Relaxed structures: Cu9Al4 with Pt on 14 of 36 Cu sites

The cell and atoms relaxed within their starting symmetry. The learned potential PET-MAD chose the sites of any additives.

The crystal (Al16Cu22Pt14), relaxed in r2SCAN:
52
Lattice="8.9224 -0.1142 -0.0485 -0.1133 8.791 0.0054 -0.0489 0.0056 8.9204" pbc="T T T"
Pt 0.013 2.974 0.036
Pt 3.014 0.042 0.088
Cu 2.839 2.855 0.117
Pt 8.771 5.637 0.075
Cu 5.969 5.724 0.099
Pt 5.673 8.703 0.115
Al 7.534 7.458 1.24
Al 1.201 1.215 1.328
Cu 4.362 4.361 1.333
Cu 7.386 1.414 1.589
Al 4.672 1.612 1.634
Al 1.554 4.605 1.637
Al 4.139 7.092 1.589
Cu 1.433 7.253 1.645
Al 7.278 4.074 1.669
Cu 2.933 0.088 2.83
Pt 2.778 2.772 2.821
Pt 5.999 5.922 2.829
Cu 8.708 5.844 2.901
Cu 5.884 8.585 2.891
Cu 0.093 2.836 2.975
Pt 8.759 8.659 3.148
Cu 5.321 3.437 3.471
Cu 3.446 5.307 3.459
Al 7.173 1.546 4.181
Al 1.617 7.164 4.223
Cu 4.437 1.265 4.315
Cu 7.503 4.285 4.338
Cu 1.348 4.424 4.356
Cu 4.294 7.404 4.361
Al 1.68 1.53 4.691
Al 7.19 7.114 4.686
Cu 3.463 3.437 5.321
Cu 5.335 5.326 5.384
Cu 0.061 0.02 5.837
Cu 5.811 0.076 5.869
Pt 8.768 2.652 5.886
Cu 2.893 5.828 5.938
Pt 5.922 2.759 5.975
Pt 0.205 5.973 5.99
Pt 2.756 8.542 6.099
Al 1.547 4.132 7.227
Al 7.245 4.554 7.159
Pt 7.172 7.272 7.245
Al 4.176 1.576 7.313
Al 4.574 7.095 7.305
Cu 1.435 1.447 7.447
Cu 4.299 4.322 7.473
Al 7.514 1.128 7.564
Al 0.985 7.614 7.789
Pt 2.723 5.919 8.686
Pt 5.978 2.86 8.792
